Relaxed structures from a DFT study of iPrOH adsorbed on Mo(110), with half a layer of O in threefold hollows (2×1)

They can include metastable forms and reference structures, such as a clean host or a free molecule. Learned potentials proposed many of the starting structures, and made any amorphous part.

A slab (C3H8Mo64O9), relaxed in r2SCAN+rVV10 with the first 32 atoms held:
84
Lattice="10.8912 0 0 -3.6304 10.2683 0 0 0 29" pbc="T T F"
Mo 0.908 1.284 5
Mo 3.63 1.284 5
Mo 6.353 1.284 5
Mo 9.076 1.284 5
Mo 0 3.851 5
Mo 2.723 3.851 5
Mo 5.446 3.851 5
Mo 8.168 3.851 5
Mo -0.908 6.418 5
Mo 1.815 6.418 5
Mo 4.538 6.418 5
Mo 7.261 6.418 5
Mo -1.815 8.985 5
Mo 0.908 8.985 5
Mo 3.63 8.985 5
Mo 6.353 8.985 5
Mo 0 0 7.223
Mo 2.723 0 7.223
Mo 5.446 0 7.223
Mo 8.168 0 7.223
Mo -0.908 2.567 7.223
Mo 1.815 2.567 7.223
Mo 4.538 2.567 7.223
Mo 7.261 2.567 7.223
Mo -1.815 5.134 7.223
Mo 0.908 5.134 7.223
Mo 3.63 5.134 7.223
Mo 6.353 5.134 7.223
Mo -2.723 7.701 7.223
Mo 0 7.701 7.223
Mo 2.723 7.701 7.223
Mo 5.446 7.701 7.223
Mo 3.609 1.297 9.431
Mo 9.062 1.297 9.427
Mo 2.704 3.865 9.428
Mo 8.148 3.87 9.438
Mo 1.798 6.431 9.429
Mo 7.251 6.421 9.446
Mo 0.89 9.006 9.428
Mo 6.33 9.003 9.419
Mo 0.903 1.292 9.486
Mo 6.349 1.289 9.478
Mo -0.016 3.871 9.493
Mo 5.435 3.853 9.48
Mo -0.908 6.428 9.49
Mo 4.541 6.421 9.484
Mo -1.821 8.995 9.474
Mo 3.622 8.993 9.482
Mo 5.334 0.079 11.63
Mo 10.785 0.074 11.637
Mo 4.429 2.66 11.626
Mo 9.872 2.654 11.631
Mo 3.524 5.219 11.628
Mo 2.616 7.782 11.627
Mo 8.059 7.824 11.589
Mo 1.831 2.539 11.699
Mo 7.259 2.517 11.667
Mo 0.926 5.107 11.697
Mo 6.383 5.141 11.728
Mo 8.975 5.152 11.7
Mo 0.015 7.662 11.69
Mo 5.457 7.679 11.686
Mo -0.887 10.244 11.699
Mo 4.562 10.237 11.695
O 1.299 0.911 12.819
O 6.755 0.903 12.811
O 5.863 3.449 12.832
O 0.408 3.478 12.827
O -0.47 6.06 12.843
O 4.923 6.058 12.824
O -1.405 8.608 12.812
O 4.029 8.616 12.816
O 7.771 5.156 13.716
H 7.478 4.292 14.056
H -2.451 6.957 14.389
C 8.036 6.062 14.866
H 6.007 6.808 14.9
H -0.915 5.177 15.152
C 6.734 6.353 15.572
C -1.806 5.408 15.734
H 6.3 5.436 15.979
H 8.696 4.49 16.184
H 6.923 7.036 16.402
H -1.531 6.087 16.543

A slab (C3H8Mo64O9), relaxed in r2SCAN+rVV10 with the first 32 atoms held:
84
Lattice="10.8912 0 0 -3.6304 10.2683 0 0 0 29" pbc="T T F"
Mo 0.908 1.284 5
Mo 3.63 1.284 5
Mo 6.353 1.284 5
Mo 9.076 1.284 5
Mo 0 3.851 5
Mo 2.723 3.851 5
Mo 5.446 3.851 5
Mo 8.168 3.851 5
Mo -0.908 6.418 5
Mo 1.815 6.418 5
Mo 4.538 6.418 5
Mo 7.261 6.418 5
Mo -1.815 8.985 5
Mo 0.908 8.985 5
Mo 3.63 8.985 5
Mo 6.353 8.985 5
Mo 0 0 7.223
Mo 2.723 0 7.223
Mo 5.446 0 7.223
Mo 8.168 0 7.223
Mo -0.908 2.567 7.223
Mo 1.815 2.567 7.223
Mo 4.538 2.567 7.223
Mo 7.261 2.567 7.223
Mo -1.815 5.134 7.223
Mo 0.908 5.134 7.223
Mo 3.63 5.134 7.223
Mo 6.353 5.134 7.223
Mo -2.723 7.701 7.223
Mo 0 7.701 7.223
Mo 2.723 7.701 7.223
Mo 5.446 7.701 7.223
Mo 3.608 1.295 9.43
Mo 9.061 1.298 9.427
Mo 2.704 3.865 9.427
Mo 8.148 3.871 9.441
Mo 1.798 6.431 9.427
Mo 7.249 6.421 9.446
Mo 0.891 9.005 9.427
Mo 6.332 9.003 9.42
Mo 0.902 1.292 9.485
Mo 6.349 1.289 9.478
Mo -0.016 3.87 9.493
Mo 5.435 3.851 9.479
Mo -0.909 6.427 9.491
Mo 4.542 6.42 9.483
Mo -1.821 8.994 9.475
Mo 3.623 8.993 9.482
Mo 5.335 0.08 11.63
Mo 10.784 0.08 11.635
Mo 4.428 2.656 11.621
Mo 9.872 2.652 11.635
Mo 3.525 5.22 11.624
Mo 2.619 7.782 11.625
Mo 8.064 7.819 11.593
Mo 1.831 2.537 11.698
Mo 7.26 2.518 11.672
Mo 0.931 5.105 11.695
Mo 6.385 5.133 11.734
Mo 8.977 5.173 11.701
Mo 0.019 7.666 11.688
Mo 5.46 7.678 11.687
Mo -0.888 10.242 11.699
Mo 4.561 10.237 11.695
O 1.302 0.91 12.82
O 6.756 0.902 12.812
O 5.849 3.439 12.831
O 0.407 3.479 12.823
O -0.457 6.061 12.838
O 4.926 6.061 12.824
O -1.405 8.605 12.814
O 4.031 8.615 12.814
O 7.711 5.185 13.723
H 7.535 4.293 14.07
H 7.415 7.11 14.323
C 7.583 6.16 14.844
H 5.479 5.728 15.05
H -1.18 6.456 14.978
C -2.017 6.193 15.621
C 6.375 5.778 15.665
H -1.822 5.221 16.082
H 6.536 4.812 16.154
H 6.225 6.523 16.448
H -2.102 6.935 16.417

A slab (C3H8Mo64O9), relaxed in r2SCAN+rVV10 with the first 32 atoms held:
84
Lattice="10.8912 0 0 -3.6304 10.2683 0 0 0 29" pbc="T T F"
Mo 0.908 1.284 5
Mo 3.63 1.284 5
Mo 6.353 1.284 5
Mo 9.076 1.284 5
Mo 0 3.851 5
Mo 2.723 3.851 5
Mo 5.446 3.851 5
Mo 8.168 3.851 5
Mo -0.908 6.418 5
Mo 1.815 6.418 5
Mo 4.538 6.418 5
Mo 7.261 6.418 5
Mo -1.815 8.985 5
Mo 0.908 8.985 5
Mo 3.63 8.985 5
Mo 6.353 8.985 5
Mo 0 0 7.223
Mo 2.723 0 7.223
Mo 5.446 0 7.223
Mo 8.168 0 7.223
Mo -0.908 2.567 7.223
Mo 1.815 2.567 7.223
Mo 4.538 2.567 7.223
Mo 7.261 2.567 7.223
Mo -1.815 5.134 7.223
Mo 0.908 5.134 7.223
Mo 3.63 5.134 7.223
Mo 6.353 5.134 7.223
Mo -2.723 7.701 7.223
Mo 0 7.701 7.223
Mo 2.723 7.701 7.223
Mo 5.446 7.701 7.223
Mo 3.61 1.303 9.439
Mo 9.058 1.299 9.428
Mo 2.712 3.854 9.446
Mo 8.151 3.865 9.428
Mo 1.791 6.437 9.419
Mo 7.244 6.439 9.429
Mo 0.892 9 9.428
Mo 6.33 8.995 9.428
Mo 0.897 1.286 9.477
Mo 6.338 1.304 9.493
Mo 0.004 3.853 9.486
Mo 5.445 3.861 9.492
Mo -0.914 6.426 9.483
Mo 4.534 6.43 9.471
Mo -1.819 8.991 9.479
Mo 3.624 8.994 9.486
Mo 5.332 0.094 11.631
Mo 10.775 0.08 11.617
Mo 9.879 2.66 11.629
Mo 8.975 5.212 11.627
Mo 3.527 5.267 11.579
Mo 2.615 7.779 11.638
Mo 8.056 7.783 11.633
Mo 7.283 2.542 11.698
Mo 1.845 2.555 11.732
Mo 4.445 2.596 11.7
Mo 0.925 5.109 11.694
Mo 6.37 5.097 11.693
Mo 0.022 7.671 11.696
Mo 5.463 7.675 11.699
Mo -0.909 10.224 11.674
Mo 4.552 10.238 11.698
O 1.289 0.877 12.812
O 6.765 0.913 12.829
O 0.396 3.487 12.831
O 5.892 3.496 12.845
O -0.508 6.05 12.816
O 4.944 6.033 12.816
O -1.413 8.608 12.815
O 4.02 8.612 12.821
O 3.246 2.738 13.706
H 3.262 3.65 14.04
H 3.183 0.836 14.424
H 5.448 1.738 14.865
C 3.291 1.821 14.883
H 1.177 2.067 15.178
C 4.634 1.963 15.554
C 2.1 2.136 15.753
H 4.773 2.977 15.939
H 2.185 3.139 16.18
H 4.686 1.271 16.396
H 2.055 1.424 16.578

A slab (C3H8Mo64O9), relaxed in rev-vdW-DF2 with the first 32 atoms held:
84
Lattice="10.9054 0 0 -3.6351 10.2817 0 0 0 29.0377" pbc="T T F"
Mo 0.909 1.286 5.007
Mo 3.635 1.286 5.007
Mo 6.361 1.286 5.007
Mo 9.088 1.286 5.007
Mo 0 3.856 5.007
Mo 2.727 3.856 5.007
Mo 5.453 3.856 5.007
Mo 8.179 3.856 5.007
Mo -0.909 6.426 5.007
Mo 1.817 6.426 5.007
Mo 4.544 6.426 5.007
Mo 7.27 6.426 5.007
Mo -1.817 8.997 5.007
Mo 0.909 8.997 5.007
Mo 3.635 8.997 5.007
Mo 6.361 8.997 5.007
Mo 0 0 7.232
Mo 2.727 0 7.232
Mo 5.453 0 7.232
Mo 8.179 0 7.232
Mo -0.909 2.57 7.232
Mo 1.817 2.57 7.232
Mo 4.544 2.57 7.232
Mo 7.27 2.57 7.232
Mo -1.817 5.141 7.232
Mo 0.909 5.141 7.232
Mo 3.635 5.141 7.232
Mo 6.361 5.141 7.232
Mo -2.727 7.711 7.232
Mo 0 7.711 7.232
Mo 2.727 7.711 7.232
Mo 5.453 7.711 7.232
Mo 3.612 1.3 9.441
Mo 9.072 1.3 9.438
Mo 2.706 3.87 9.438
Mo 8.157 3.877 9.45
Mo 1.799 6.441 9.439
Mo 0.889 9.019 9.438
Mo 6.338 9.016 9.43
Mo 0.901 1.294 9.498
Mo 6.356 1.291 9.489
Mo -0.018 3.876 9.505
Mo 5.443 3.859 9.494
Mo -0.911 6.437 9.502
Mo 4.546 6.429 9.496
Mo 7.258 6.43 9.457
Mo -1.824 9.007 9.486
Mo 3.626 9.005 9.494
Mo 5.337 0.086 11.645
Mo 4.429 2.665 11.641
Mo 9.882 2.661 11.648
Mo 3.523 5.23 11.642
Mo 2.617 7.8 11.641
Mo 8.069 7.836 11.605
Mo 10.794 0.084 11.652
Mo 1.825 2.547 11.709
Mo 7.26 2.529 11.678
Mo 0.921 5.119 11.706
Mo 6.381 5.151 11.744
Mo 8.983 5.173 11.712
Mo 0.009 7.681 11.699
Mo 5.457 7.694 11.697
Mo -0.898 10.262 11.708
Mo 4.558 10.258 11.705
O 1.306 0.915 12.844
O 6.768 0.908 12.836
O 4.926 6.071 12.847
O -1.404 8.622 12.838
O 4.039 8.63 12.839
O 0.411 3.486 12.85
O 5.864 3.456 12.855
O -0.463 6.074 12.862
O 7.773 5.155 13.743
H 7.489 4.269 14.07
H 8.26 7.016 14.441
C 7.963 6.066 14.914
H 5.852 6.578 14.991
H -0.896 5.404 15.162
C 6.647 6.206 15.649
C -1.81 5.519 15.759
H 6.329 5.237 16.068
H 8.82 4.546 16.196
H 6.774 6.908 16.486
H -1.605 6.214 16.586

A slab (C3H8Mo64O9), relaxed in vdW-DF2 with the first 32 atoms held:
84
Lattice="11.1831 0 0 -3.7277 10.5435 0 0 0 29.7772" pbc="T T F"
Mo 0.932 1.318 5.134
Mo 3.727 1.318 5.134
Mo 6.523 1.318 5.134
Mo 9.319 1.318 5.134
Mo 0 3.954 5.134
Mo 2.796 3.954 5.134
Mo 5.592 3.954 5.134
Mo 8.387 3.954 5.134
Mo -0.932 6.59 5.134
Mo 1.864 6.59 5.134
Mo 4.66 6.59 5.134
Mo 7.456 6.59 5.134
Mo -1.864 9.226 5.134
Mo 0.932 9.226 5.134
Mo 3.727 9.226 5.134
Mo 6.523 9.226 5.134
Mo 0 0 7.417
Mo 2.796 0 7.417
Mo 5.592 0 7.417
Mo 8.387 0 7.417
Mo -0.932 2.636 7.417
Mo 1.864 2.636 7.417
Mo 4.66 2.636 7.417
Mo 7.456 2.636 7.417
Mo -1.864 5.272 7.417
Mo 0.932 5.272 7.417
Mo 3.727 5.272 7.417
Mo 6.523 5.272 7.417
Mo -2.796 7.907 7.417
Mo 0 7.907 7.417
Mo 2.796 7.907 7.417
Mo 5.592 7.907 7.417
Mo 0.928 1.327 9.742
Mo 3.705 1.335 9.684
Mo 6.522 1.324 9.734
Mo 9.304 1.333 9.679
Mo -0.016 3.975 9.749
Mo 2.775 3.97 9.682
Mo 5.587 3.959 9.738
Mo 8.366 3.976 9.688
Mo -0.931 6.599 9.746
Mo 1.845 6.605 9.681
Mo 4.664 6.593 9.74
Mo 7.446 6.596 9.696
Mo -1.867 9.237 9.729
Mo 0.912 9.25 9.679
Mo 3.722 9.234 9.738
Mo 6.498 9.246 9.67
Mo 5.457 0.083 11.945
Mo 4.524 2.727 11.941
Mo 10.116 2.731 11.942
Mo 3.594 5.359 11.946
Mo 2.667 7.996 11.94
Mo 8.256 8.037 11.901
Mo 11.056 0.076 11.951
Mo 1.89 2.596 12.015
Mo 7.464 2.578 11.981
Mo 0.967 5.235 12.012
Mo 6.554 5.261 12.025
Mo 9.194 5.295 12.012
Mo 0.028 7.861 12.004
Mo 5.615 7.875 12
Mo -0.9 10.508 12.015
Mo 4.694 10.505 12.01
O 1.332 0.922 13.143
O 6.936 0.918 13.134
O 6.013 3.537 13.146
O 0.42 3.56 13.149
O 5.061 6.207 13.143
O -1.445 8.824 13.135
O 4.14 8.835 13.137
O -0.476 6.217 13.159
O 8.045 5.261 14.193
H 7.703 4.407 14.524
H 8.639 7.097 14.898
C 8.295 6.18 15.376
H 6.208 6.792 15.438
H -0.878 5.416 15.629
C 6.974 6.401 16.109
C -1.774 5.577 16.227
H 6.609 5.466 16.545
H 9.092 4.625 16.666
H 7.127 7.115 16.922
H -1.532 6.26 17.045
